Relaxed structures: I4/mmm Ba4Sb2O(001) on R-3m RbSmSe2(0001)

6 cells of Ba4Sb2O(001) on 10 of RbSmSe2(0001), with [210] along [5-1-40]; the film is strained by +0.0% and −3.7% in the plane and +1.3% along its normal. The learned potential PET-MAD placed the film on the substrate, for up to three pairs of terminations. DFT then relaxed up to 6 Å on each side of the interface, with the rest of the substrate held and the rest of the film rigid, and the same atoms of each slab alone.

The interface (72 Ba, 18 O, 30 Rb, 36 Sb, 60 Se and 30 Sm atoms), relaxed in r2SCAN+rVV10:
246
Lattice="-2.1445 -11.1431 0 12.867 -7.4287 0 0 0 64" pbc="T T F"
Rb 2.123 -11.161 6.779
Rb 10.7 -11.161 6.779
Rb -0.022 -7.447 6.779
Rb 8.556 -7.447 6.779
Rb 6.412 -3.732 6.779
Se 10.719 -16.099 8.877
Se 4.29 -12.382 8.86
Se 8.574 -12.385 8.877
Se 2.146 -8.667 8.86
Se 6.43 -8.67 8.877
Se 10.724 -8.667 8.86
Se 0.001 -4.953 8.86
Se 4.285 -4.956 8.877
Se 8.579 -4.953 8.86
Se 2.141 -1.242 8.877
Sm 8.598 -17.326 10.374
Sm 6.453 -13.611 10.374
Sm 10.7 -13.634 10.403
Sm -0.022 -9.919 10.403
Sm 4.309 -9.897 10.374
Sm 8.556 -9.919 10.403
Sm 2.164 -6.183 10.374
Sm 6.411 -6.205 10.403
Sm 0.019 -2.468 10.374
Sm 4.267 -2.49 10.403
Se 8.578 -14.858 11.924
Se 2.144 -11.143 11.924
Se 6.433 -11.143 11.924
Se 10.723 -11.143 11.924
Se 0 -7.429 11.924
Se 4.289 -7.429 11.924
Se 8.578 -7.429 11.924
Se 2.144 -3.714 11.924
Se 6.434 -3.714 11.924
Se 0 0 11.924
Rb 10.723 -16.096 14.286
Rb 4.289 -12.381 14.286
Rb 8.578 -12.381 14.286
Rb 2.144 -8.667 14.286
Rb 6.433 -8.667 14.286
Rb 10.723 -8.667 14.286
Rb 0 -4.952 14.286
Rb 4.289 -4.952 14.286
Rb 8.578 -4.953 14.286
Rb 2.144 -1.238 14.286
Se 6.434 -13.619 16.649
Se 10.723 -13.619 16.649
Se 0 -9.905 16.649
Se 4.289 -9.905 16.649
Se 8.578 -9.905 16.649
Se 2.144 -6.191 16.649
Se 6.434 -6.191 16.649
Se 10.722 -6.191 16.649
Se 0 -2.476 16.649
Se 4.289 -2.476 16.649
Sm 8.578 -14.858 18.241
Sm 2.144 -11.143 18.241
Sm 6.433 -11.143 18.241
Sm 10.723 -11.143 18.241
Sm 0 -7.429 18.241
Sm 4.289 -7.429 18.241
Sm 8.578 -7.429 18.241
Sm 2.144 -3.714 18.241
Sm 6.434 -3.714 18.241
Sm 0 0 18.241
Se 10.723 -16.096 19.833
Se 4.289 -12.381 19.833
Se 8.578 -12.381 19.833
Se 2.144 -8.667 19.833
Se 6.433 -8.667 19.833
Se 10.723 -8.667 19.833
Se 0 -4.952 19.833
Se 4.289 -4.952 19.833
Se 8.578 -4.953 19.833
Se 2.144 -1.238 19.833
Rb 6.434 -13.619 22.195
Rb 10.723 -13.619 22.195
Rb 0 -9.905 22.195
Rb 4.289 -9.905 22.195
Rb 8.578 -9.905 22.195
Rb 2.144 -6.191 22.195
Rb 6.434 -6.191 22.195
Rb 10.723 -6.191 22.195
Rb 0 -2.476 22.195
Rb 4.289 -2.476 22.195
Se 8.554 -14.831 24.511
Se 2.148 -11.121 24.521
Se 0.02 -7.402 24.55
Se 12.839 -7.44 24.495
Se 2.146 -3.752 24.544
Se 6.441 -11.096 24.57
Se 10.731 -11.142 24.589
Se 8.541 -7.457 24.604
Se 4.307 -7.437 24.598
Se 6.407 -3.734 24.554
Sm 6.44 -16.076 26.138
Sm 10.683 -16.094 26.059
Sm 4.303 -12.364 26.113
Sm 2.121 -1.246 26.052
Sm 8.546 -12.388 26.151
Sm 2.161 -8.659 26.154
Sm 10.74 -8.645 26.151
Sm 4.271 -4.976 26.181
Sm 0.03 -4.945 26.16
Sm 6.396 -8.681 26.25
Se -0.077 -9.914 27.603
Se 4.239 -2.462 27.637
Se 8.62 -17.29 27.685
Se 10.691 -13.671 27.694
Se 6.437 -13.603 27.688
Se 0.071 -2.419 27.744
Se 4.241 -9.948 27.794
Se 8.583 -9.933 27.799
Se 2.147 -6.198 27.827
Se 6.431 -6.154 27.802
Rb 4.215 -14.647 29.715
Rb 1.843 -11.177 29.671
Rb 10.886 -11.225 29.674
Rb -0.077 -7.538 29.727
Rb 8.716 -7.399 29.734
Ba 2.623 -6.57 32.22
Ba 0.898 -1.673 32.185
Ba 9.963 -15.311 32.293
Ba 4.01 -11.517 32.505
Ba 8.591 -10.38 32.472
Ba 7.357 -5.417 32.636
Sb 0.614 -9.709 32.89
Sb -0.872 -4.809 32.928
Sb 10.514 -7.284 33.007
Sb 4.235 -3.487 32.966
Sb 6.958 -13.464 33.066
Sb 5.634 -8.46 33.088
O 0.927 -1.672 34.885
O 10.193 -15.317 34.952
O 2.393 -6.599 34.951
O 3.815 -11.548 35.097
O 8.776 -10.372 35.09
O 7.365 -5.393 35.2
Ba 1.268 -12.182 35.339
Ba -1.914 -10.347 35.337
Ba -0.128 -7.255 35.258
Ba 1.648 -4.145 35.327
Ba 9.54 -12.843 35.432
Ba 11.319 -9.749 35.359
Ba 3.048 -9.071 35.422
Ba 7.741 -15.924 35.525
Ba 4.484 -14.038 35.524
Ba 8.104 -7.89 35.538
Ba 4.838 -5.996 35.518
Ba 6.299 -10.963 35.584
Sb 7.01 -13.438 38.136
Sb 0.577 -9.723 38.136
Sb 5.581 -8.485 38.136
Sb 10.584 -7.247 38.136
Sb -0.853 -4.771 38.136
Sb 4.151 -3.533 38.136
Ba 10.227 -15.295 38.752
Ba 3.793 -11.58 38.752
Ba 8.797 -10.342 38.752
Ba 2.364 -6.628 38.752
Ba 7.368 -5.39 38.752
Ba 0.934 -1.675 38.752
Ba 7.009 -13.437 41.657
Ba 0.575 -9.722 41.657
Ba 5.579 -8.484 41.657
Ba 10.583 -7.246 41.657
Ba -0.854 -4.77 41.657
Ba 4.149 -3.532 41.657
Sb 10.227 -15.293 42.273
Sb 3.793 -11.579 42.273
Sb 8.797 -10.341 42.273
Sb 2.364 -6.627 42.273
Sb 7.367 -5.388 42.273
Sb 0.934 -1.674 42.273
Ba 7.724 -15.913 44.824
Ba 4.508 -14.056 44.824
O 7.01 -13.436 44.821
Ba 9.512 -12.818 44.824
Ba 1.291 -12.198 44.824
Ba 6.295 -10.96 44.824
Ba -1.925 -10.342 44.824
O 0.577 -9.722 44.821
Ba 11.299 -9.722 44.824
Ba 3.079 -9.104 44.824
O 5.58 -8.484 44.821
Ba 8.082 -7.866 44.824
Ba -0.139 -7.246 44.824
O 10.584 -7.246 44.821
Ba 4.865 -6.008 44.824
O -0.853 -4.769 44.821
Ba 1.649 -4.151 44.824
O 4.151 -3.531 44.821
Sb 10.227 -15.295 47.374
Sb 3.793 -11.581 47.374
Sb 8.797 -10.342 47.374
Sb 2.364 -6.628 47.374
Sb 7.368 -5.39 47.374
Sb 0.934 -1.676 47.374
Ba 7.01 -13.438 47.99
Ba 0.577 -9.723 47.99
Ba 5.581 -8.485 47.99
Ba 10.584 -7.247 47.99
Ba -0.853 -4.771 47.99
Ba 4.151 -3.533 47.99
Ba 10.226 -15.294 50.895
Ba 3.792 -11.579 50.895
Ba 8.796 -10.341 50.895
Ba 2.362 -6.627 50.895
Ba 7.366 -5.389 50.895
Ba 0.933 -1.674 50.895
Sb 7.01 -13.436 51.511
Sb 0.577 -9.722 51.511
Sb 5.58 -8.484 51.511
Sb 10.584 -7.246 51.511
Sb -0.853 -4.769 51.511
Sb 4.151 -3.531 51.511
Ba 7.722 -15.914 54.189
Ba 4.509 -14.053 54.185
Ba 9.513 -12.815 54.185
Ba 1.288 -12.199 54.189
Ba 6.292 -10.961 54.189
Ba -1.925 -10.339 54.185
Ba 11.296 -9.723 54.189
Ba 3.079 -9.101 54.185
Ba 8.083 -7.863 54.185
Ba -0.141 -7.247 54.189
Ba 4.862 -6.009 54.189
Ba 1.649 -4.148 54.185
O 10.23 -15.292 54.578
O 3.796 -11.577 54.578
O 8.8 -10.339 54.578
O 2.366 -6.625 54.578
O 7.37 -5.387 54.578
O 0.937 -1.673 54.578
Sb 7.01 -13.438 56.641
Sb 0.577 -9.724 56.641
Sb 5.581 -8.486 56.641
Sb 10.585 -7.247 56.641
Sb -0.853 -4.771 56.641
Sb 4.151 -3.533 56.641
Ba 10.224 -15.294 57.231
Ba 3.791 -11.579 57.231
Ba 8.794 -10.341 57.231
Ba 2.361 -6.627 57.231
Ba 7.365 -5.389 57.231
Ba 0.931 -1.674 57.231

The strained slab of I4/mmm Ba4Sb2O(001) alone (72 Ba, 18 O and 36 Sb atoms), relaxed in r2SCAN+rVV10:
126
Lattice="-2.1445 -11.1431 0 12.867 -7.4287 0 0 0 38.4" pbc="T T F"
Ba 10.212 -15.296 6.81
Ba 3.779 -11.579 6.809
Ba 8.781 -10.343 6.809
Ba 2.349 -6.627 6.81
Ba 7.353 -5.39 6.808
Ba 0.919 -1.675 6.81
Sb 6.995 -13.437 7.366
Sb 0.562 -9.723 7.366
Sb 5.566 -8.485 7.365
Sb 10.57 -7.247 7.366
Sb -0.868 -4.771 7.366
Sb 4.136 -3.533 7.365
O 10.212 -15.295 9.441
O 3.779 -11.579 9.44
O 8.782 -10.342 9.44
O 2.349 -6.627 9.44
O 7.353 -5.389 9.439
O 0.919 -1.675 9.441
Ba 7.709 -15.912 9.824
Ba 4.492 -14.056 9.824
Ba 9.498 -12.818 9.825
Ba 1.277 -12.2 9.823
Ba 6.28 -10.961 9.825
Ba -1.94 -10.341 9.827
Ba 11.284 -9.722 9.823
Ba 3.063 -9.104 9.825
Ba 8.068 -7.865 9.824
Ba -0.153 -7.246 9.823
Ba 4.852 -6.01 9.823
Ba 1.634 -4.151 9.827
Sb 6.995 -13.438 12.514
Sb 0.562 -9.723 12.514
Sb 5.566 -8.485 12.514
Sb 10.57 -7.247 12.514
Sb -0.868 -4.771 12.514
Sb 4.136 -3.533 12.514
Ba 10.212 -15.294 13.13
Ba 3.779 -11.58 13.13
Ba 8.783 -10.342 13.13
Ba 2.349 -6.628 13.13
Ba 7.353 -5.389 13.13
Ba 0.919 -1.675 13.13
Ba 6.994 -13.436 16.035
Ba 0.56 -9.722 16.035
Ba 5.564 -8.484 16.035
Ba 10.568 -7.246 16.035
Ba -0.869 -4.769 16.035
Ba 4.135 -3.531 16.035
Sb 10.212 -15.293 16.651
Sb 3.778 -11.579 16.651
Sb 8.782 -10.341 16.651
Sb 2.349 -6.626 16.651
Sb 7.353 -5.388 16.651
Sb 0.919 -1.674 16.651
Ba 7.71 -15.912 19.201
Ba 4.494 -14.056 19.201
O 6.995 -13.436 19.199
Ba 9.497 -12.818 19.201
Ba 1.276 -12.198 19.201
Ba 6.28 -10.96 19.201
Ba -1.94 -10.341 19.201
O 0.562 -9.722 19.199
Ba 11.284 -9.722 19.201
Ba 3.064 -9.103 19.201
O 5.566 -8.483 19.199
Ba 8.068 -7.865 19.201
Ba -0.153 -7.245 19.201
O 10.569 -7.245 19.199
Ba 4.85 -6.007 19.201
O -0.868 -4.769 19.199
Ba 1.634 -4.151 19.201
O 4.136 -3.531 19.199
Sb 10.212 -15.295 21.752
Sb 3.779 -11.58 21.752
Sb 8.783 -10.342 21.752
Sb 2.349 -6.628 21.752
Sb 7.353 -5.39 21.752
Sb 0.919 -1.675 21.752
Ba 6.995 -13.437 22.367
Ba 0.562 -9.723 22.367
Ba 5.566 -8.485 22.367
Ba 10.57 -7.247 22.367
Ba -0.868 -4.77 22.367
Ba 4.136 -3.532 22.367
Ba 10.211 -15.293 25.273
Ba 3.777 -11.579 25.273
Ba 8.781 -10.341 25.273
Ba 2.348 -6.627 25.273
Ba 7.351 -5.388 25.273
Ba 0.918 -1.674 25.273
Sb 6.995 -13.436 25.889
Sb 0.562 -9.722 25.889
Sb 5.565 -8.483 25.889
Sb 10.569 -7.245 25.889
Sb -0.868 -4.769 25.889
Sb 4.136 -3.531 25.889
Ba 7.707 -15.913 28.566
Ba 4.494 -14.053 28.563
Ba 9.498 -12.815 28.563
Ba 1.274 -12.199 28.566
Ba 6.277 -10.961 28.566
Ba -1.939 -10.338 28.563
Ba 11.281 -9.723 28.566
Ba 3.064 -9.1 28.563
Ba 8.068 -7.862 28.563
Ba -0.156 -7.247 28.566
Ba 4.848 -6.008 28.566
Ba 1.635 -4.148 28.563
O 10.215 -15.291 28.956
O 3.781 -11.577 28.956
O 8.785 -10.339 28.956
O 2.352 -6.625 28.956
O 7.356 -5.387 28.956
O 0.922 -1.672 28.956
Sb 6.996 -13.438 31.019
Sb 0.562 -9.723 31.019
Sb 5.566 -8.485 31.019
Sb 10.57 -7.247 31.019
Sb -0.868 -4.771 31.019
Sb 4.136 -3.533 31.019
Ba 10.209 -15.293 31.609
Ba 3.776 -11.579 31.609
Ba 8.78 -10.341 31.609
Ba 2.346 -6.627 31.609
Ba 7.35 -5.388 31.609
Ba 0.916 -1.674 31.609
